Relaxed surfaces of TiTa3CoOs3Sb4 (R3m)

Miller indices refer to the conventional cell with roughly a = 8.7 Å, c = 10.6 Å. A slab's termination, or an adsorbate's site, needn't be the most stable one. Unless it was free, the lattice is the bulk crystal's, which may come from another functional.

A (01-12) slab (3 Co, 9 Os, 12 Sb, 9 Ta and 3 Ti atoms), relaxed in r2SCAN with the first 12 atoms held:
36
Lattice="6.1211 0 0 0 8.647 0 0 0 25.8245" pbc="T T F"
Ti 0.009 0 11.844
Os 4.589 2.178 11.846
Ta 0.024 4.324 11.83
Sb 3.026 4.324 11.783
Os 4.589 6.469 11.846
Sb 3.015 0 11.91
Co 1.568 0 14.042
Sb 0.062 2.09 14.005
Ta 3.066 2.143 14.014
Os 1.559 4.324 13.996
Ta 3.066 6.504 14.014
Sb 0.062 6.557 14.005
Sb 2.864 0 7.194
Sb 2.819 4.324 7.383
Ta 6.078 0 7.631
Os 4.576 2.149 7.656
Ti 6.041 4.324 7.713
Os 4.576 6.498 7.656
Ta 3.095 2.185 9.623
Ta 3.095 6.462 9.623
Os 1.534 0 9.654
Sb 0.08 2.221 9.712
Co 1.511 4.324 9.712
Sb 0.08 6.426 9.712
Sb 3.064 0 16.088
Ta 0.073 0 16.229
Os 4.575 2.137 16.197
Sb 3.084 4.324 16.167
Os 4.575 6.51 16.197
Ti 0.089 4.324 16.253
Co 1.585 4.324 18.132
Os 1.602 0 18.225
Ta 3.057 2.215 18.232
Ta 3.057 6.432 18.232
Sb 6.068 2.252 18.531
Sb 6.068 6.395 18.531

A (11-20) slab (3 Co, 9 Os, 12 Sb, 9 Ta and 3 Ti atoms), relaxed in r2SCAN:
36
Lattice="6.1211 0 0 0.0267 8.6659 0 0 0 28.014" pbc="T T F"
Sb 0.183 1.764 7.4
Os 4.808 3.952 7.852
Ta 4.312 2.235 9.444
Sb 2.822 4.638 9.471
Sb 2.977 8.446 9.471
Ti 0.017 4.462 9.673
Ta 6.102 8.658 9.685
Os 1.525 2.115 9.791
Co 1.375 6.624 9.846
Os 4.446 0.037 11.799
Os 4.41 4.3 11.81
Ta 2.9 6.526 11.796
Sb 5.973 6.493 11.799
Ta 2.876 2.175 11.951
Sb 6.053 2.179 11.952
Sb 2.871 0.029 14.007
Ti 5.948 0.008 14.007
Co 1.4 2.223 14.007
Sb 2.883 4.336 14.007
Ta 5.96 4.335 14.007
Os 1.37 6.497 14.007
Ta 2.876 2.175 16.064
Sb 6.053 2.179 16.062
Os 4.446 0.037 16.215
Os 4.41 4.3 16.204
Ta 2.9 6.526 16.218
Sb 5.973 6.493 16.215
Os 1.525 2.115 18.223
Co 1.375 6.624 18.168
Ti 0.017 4.462 18.341
Ta 6.102 8.658 18.329
Sb 2.822 4.638 18.543
Sb 2.977 8.446 18.543
Ta 4.312 2.235 18.57
Os 4.808 3.952 20.162
Sb 0.183 1.764 20.614

A (01-12) slab (3 Co, 9 Os, 12 Sb, 9 Ta and 3 Ti atoms), relaxed in r2SCAN with the first 12 atoms held:
36
Lattice="6.1211 0 0 0 8.647 0 0 0 25.8127" pbc="T T F"
Co 1.568 0 11.828
Sb 0.062 2.09 11.791
Ta 3.066 2.143 11.801
Os 1.559 4.324 11.783
Ta 3.066 6.504 11.801
Sb 0.062 6.557 11.791
Ta 0.038 0 13.949
Sb 3.039 0 13.902
Os 4.603 2.145 13.966
Ti 0.022 4.324 13.964
Sb 3.028 4.324 14.03
Os 4.603 6.502 13.966
Sb 6.054 2.225 7.271
Sb 6.054 6.422 7.271
Os 1.594 0 7.616
Ta 3.039 2.195 7.576
Ta 3.039 6.452 7.576
Co 1.565 4.324 7.662
Ti 0.075 0 9.559
Os 4.565 2.174 9.615
Ta 0.055 4.324 9.556
Sb 3.059 4.324 9.624
Os 4.565 6.473 9.615
Sb 3.065 0 9.745
Os 1.563 0 16.117
Sb 0.099 2.217 16.087
Sb 0.099 6.43 16.087
Ta 3.113 2.205 16.189
Co 1.527 4.324 16.164
Ta 3.113 6.442 16.189
Ti 6.087 0 18.145
Ta 6.11 4.324 18.113
Os 4.604 2.199 18.154
Os 4.604 6.448 18.154
Sb 2.946 0 18.548
Sb 2.843 4.324 18.507

A (02-21) slab (3 Co, 9 Os, 12 Sb, 9 Ta and 3 Ti atoms), relaxed in r2SCAN with the first 12 atoms held:
36
Lattice="8.647 0 0 -4.3235 7.5103 0 0 0 23.8352" pbc="T T F"
Ta 2.18 1.231 11.012
Ta 6.467 1.231 11.012
Ti 0 4.992 11.003
Ta 4.324 4.996 10.981
Co 4.324 0.023 11.898
Os 2.178 3.735 11.893
Os 6.469 3.735 11.893
Os 4.324 7.5 11.866
Sb 4.324 2.421 12.743
Sb -2.09 6.282 12.737
Sb 2.09 6.282 12.737
Sb 0 2.486 12.854
Ta 0 2.487 7.573
Ti 4.324 2.501 7.63
Ta -2.206 6.222 7.586
Ta 2.206 6.222 7.586
Os 0 4.996 8.3
Os 2.145 1.217 8.358
Os 6.502 1.217 8.358
Co 4.324 5.035 8.417
Sb 2.227 3.774 9.184
Sb 6.42 3.774 9.184
Sb 4.324 7.426 9.203
Sb 0 7.481 9.285
Ti 0 -0.001 14.545
Ta 0 7.503 14.543
Ta -2.132 3.742 14.562
Ta 2.132 3.742 14.562
Co 0 2.536 15.337
Os 4.324 2.483 15.382
Os -2.129 6.252 15.39
Os 2.129 6.252 15.39
Sb 2.069 1.276 16.156
Sb 6.579 1.276 16.156
Sb 0 4.925 16.234
Sb 4.324 5.017 16.187

A (0001) slab (3 Co, 9 Os, 12 Sb, 9 Ta and 3 Ti atoms), relaxed in r2SCAN with the first 12 atoms held:
36
Lattice="8.647 0 0 4.3235 7.4886 0 0 0 23.8294" pbc="T T F"
Sb 8.647 4.992 10.992
Sb 2.234 1.29 11.089
Sb 6.414 1.29 11.089
Sb 4.324 4.91 11.089
Os 8.647 2.515 11.948
Os 6.502 6.231 11.948
Os 10.792 6.231 11.948
Co 4.324 2.496 11.99
Ti 0 0 12.838
Ta 4.324 0.021 12.835
Ta 2.18 3.734 12.835
Ta 6.467 3.734 12.835
Sb 0 0 7.573
Sb 6.543 3.778 7.659
Sb 10.751 3.778 7.659
Sb 8.647 7.422 7.659
Os 2.157 1.246 8.441
Os 6.49 1.246 8.441
Os 4.324 4.997 8.441
Co 8.647 4.992 8.512
Ti 4.324 2.496 9.272
Ta 8.647 2.514 9.277
Ta 6.501 6.231 9.277
Ta 10.793 6.231 9.277
Sb 8.647 2.417 14.649
Sb 4.324 2.496 14.558
Sb 6.417 6.28 14.649
Sb 10.877 6.28 14.649
Co 0 0 15.5
Os 4.324 0.038 15.489
Os 2.195 3.725 15.489
Os 6.452 3.725 15.489
Ti 8.647 4.992 16.206
Ta 2.122 1.225 16.272
Ta 6.525 1.225 16.272
Ta 4.324 5.038 16.272

A (01-11) slab (6 Co, 18 Os, 24 Sb, 18 Ta and 6 Ti atoms), relaxed in r2SCAN with the first 28 atoms held:
72
Lattice="8.647 0 0 -4.3235 12.9989 0 0 0 27.1402" pbc="T T F"
Ti 0 2.888 11.55
Ta 4.324 2.898 11.531
Sb -2.09 9.43 11.529
Sb 2.09 9.43 11.529
Os 2.178 1.437 12.065
Os 6.469 1.437 12.065
Sb 0 12.94 12.527
Ta -2.143 6.494 12.577
Ta 2.143 6.494 12.577
Sb 4.324 12.972 12.651
Co 0 5.09 13.102
Os 4.324 5.067 13.062
Sb 2.09 3.659 13.569
Sb 6.557 3.659 13.569
Ta 0 10.126 13.571
Ti 4.324 10.116 13.59
Os -2.145 8.665 14.106
Os 2.145 8.665 14.106
Ta 2.143 0.723 14.617
Ta 6.504 0.723 14.617
Sb 0 7.169 14.567
Sb 4.324 7.201 14.691
Os 0 12.295 15.103
Co 4.324 12.318 15.142
Ti 4.324 4.345 15.631
Ta 0 4.355 15.611
Sb -2.234 10.887 15.609
Sb 2.234 10.887 15.609
Ta 0 1.41 7.635
Ti 4.324 1.386 7.78
Os 2.13 0.059 8.137
Os 6.517 0.059 8.137
Sb 4.324 11.269 8.253
Sb 0 11.328 8.433
Ta 2.207 5.03 8.581
Ta 6.44 5.03 8.581
Os 0 3.643 8.962
Co 4.324 3.635 9.083
Sb 2.211 2.263 9.526
Sb 6.436 2.263 9.526
Ta 4.324 8.669 9.546
Ti 0 8.67 9.575
Os -2.176 7.194 10.017
Os 2.176 7.194 10.017
Sb 4.324 5.738 10.486
Ta -2.145 12.266 10.501
Ta 2.145 12.266 10.501
Sb 0 5.774 10.58
Os 4.324 10.815 11.017
Co 0 10.836 11.07
Os 2.146 2.873 16.134
Os 6.501 2.873 16.134
Sb 0 1.427 16.557
Sb 4.324 1.461 16.613
Ta -2.2 7.914 16.696
Ta 2.2 7.914 16.696
Os 0 6.506 17.125
Co 4.324 6.579 17.112
Ti 0 11.637 17.684
Ta 4.324 11.646 17.698
Sb 2.263 5.076 17.785
Sb 6.384 5.076 17.785
Os -2.197 10.186 18.163
Os 2.197 10.186 18.163
Sb 0 8.755 18.543
Ta 2.224 2.237 18.575
Ta 6.423 2.237 18.575
Sb 4.324 8.672 18.592
Co 4.324 0.845 18.959
Os 0 0.814 19.057
Sb -2.054 12.47 19.586
Sb 2.054 12.47 19.586

A (01-15) slab (6 Co, 18 Os, 24 Sb, 18 Ta and 6 Ti atoms), relaxed in r2SCAN with the first 28 atoms held:
72
Lattice="8.647 0 0 4.3235 12.9737 0 0 0 27.1556" pbc="T T F"
Ti 4.324 4.327 11.528
Ta 8.647 4.346 11.52
Sb 6.557 10.859 11.539
Sb 10.737 10.859 11.539
Os 4.324 12.273 12.03
Co 8.647 12.266 12.076
Sb 8.647 7.191 12.478
Ta 2.18 0.713 12.551
Ta 6.467 0.713 12.551
Sb 4.324 7.138 12.595
Os 6.502 8.644 13.06
Os 10.792 8.644 13.06
Sb 2.234 3.655 13.583
Sb 6.414 3.655 13.583
Ti 4.324 10.096 13.573
Ta 8.647 10.116 13.564
Co 4.324 5.062 14.12
Os 8.647 5.069 14.075
Sb 8.647 12.96 14.523
Ta 2.18 6.483 14.595
Ta 6.467 6.483 14.595
Sb 4.324 12.907 14.639
Os 2.178 1.439 15.105
Os 6.469 1.439 15.105
Ta 4.324 2.912 15.608
Ti 8.647 2.892 15.617
Sb 6.414 9.425 15.627
Sb 10.881 9.425 15.627
Sb 6.396 12.421 7.551
Sb 10.898 12.421 7.551
Os 4.324 0.783 8.104
Co 8.647 0.803 8.206
Ta 2.11 2.203 8.584
Ta 6.537 2.203 8.584
Sb 4.324 8.677 8.555
Sb 8.647 8.661 8.625
Os 6.481 10.143 8.993
Os 10.813 10.143 8.993
Sb 2.094 5.044 9.357
Sb 6.553 5.044 9.357
Ti 8.647 11.62 9.442
Ta 4.324 11.587 9.462
Os 4.324 6.492 10.024
Co 8.647 6.506 10.082
Sb 8.647 1.445 10.536
Ta 6.51 7.878 10.469
Ta 10.784 7.878 10.469
Sb 4.324 1.403 10.612
Os 2.149 2.853 11.026
Os 6.499 2.853 11.026
Os 8.647 10.822 16.116
Co 4.324 10.796 16.165
Sb 4.324 5.786 16.587
Sb 8.647 5.726 16.685
Ta 6.443 12.249 16.676
Ta 10.851 12.249 16.676
Os 6.465 7.193 17.153
Os 10.829 7.193 17.153
Sb 2.095 2.278 17.632
Sb 6.552 2.278 17.632
Ti 8.647 8.647 17.605
Ta 4.324 8.701 17.586
Co 8.647 3.624 18.158
Os 4.324 3.671 18.152
Ta 2.12 5.039 18.6
Ta 6.527 5.039 18.6
Sb 4.324 11.264 18.815
Sb 8.647 11.371 18.862
Os 2.097 0.085 19.036
Os 6.55 0.085 19.036
Ti 4.324 1.408 19.422
Ta 8.647 1.472 19.506

A (12-32) slab (5 Co, 15 Os, 20 Sb, 15 Ta and 5 Ti atoms), relaxed in r2SCAN with the first 24 atoms held:
60
Lattice="8.6659 0 0 0.0188 10.5942 0 0 0 26.173" pbc="T T F"
Ta 8.645 0.006 11.229
Sb 0.069 5.263 11.171
Sb 4.274 5.269 11.181
Os 4.343 7.924 11.217
Os 8.676 7.951 11.198
Ti 4.345 10.592 11.216
Ta 2.173 3.539 12.446
Os 2.15 0.889 12.476
Co 6.528 0.894 12.483
Ta 6.506 3.509 12.467
Sb 2.173 8.796 12.545
Sb 6.506 8.913 12.462
Sb 4.402 1.734 13.669
Sb 8.607 1.741 13.679
Os 0.01 4.395 13.715
Os 4.343 4.422 13.696
Ti 0.012 7.063 13.714
Ta 4.331 7.072 13.727
Ta 6.506 0.01 14.944
Sb 6.506 5.267 15.043
Sb 2.173 5.384 14.96
Co 2.214 7.959 14.981
Os 6.502 7.954 14.974
Ta 2.192 10.574 14.965
Sb 2.16 5.155 7.532
Sb 6.268 5.432 7.459
Ta 2.155 0.009 7.601
Os 2.185 7.967 7.618
Ta 6.512 10.588 7.602
Co 6.473 7.995 7.726
Sb 8.616 8.768 8.628
Os 4.334 0.914 8.684
Os 8.653 0.851 8.743
Ti 0.042 3.514 8.746
Ta 4.296 3.564 8.696
Sb 4.382 8.818 8.68
Ta 2.17 7.039 9.917
Ta 6.508 7.074 9.931
Sb 6.484 1.758 10.04
Sb 2.167 1.861 9.957
Co 2.192 4.384 10.04
Os 6.485 4.401 9.954
Sb 0.155 8.783 16.102
Sb 4.253 8.765 16.096
Os 8.617 0.861 16.203
Os 4.366 0.805 16.251
Ti 4.352 3.539 16.264
Ta 8.656 3.552 16.276
Co 6.562 4.427 17.412
Os 2.161 4.489 17.447
Ta 6.562 6.889 17.462
Ta 2.182 7.086 17.493
Sb 2.125 1.779 17.557
Sb 6.495 1.918 17.619
Ti 6.676 9.718 17.716
Os 8.557 7.877 18.547
Os 4.487 8.068 18.548
Ta 4.284 0.027 18.584
Sb 4.392 5.341 18.671
Sb 8.629 5.237 18.794
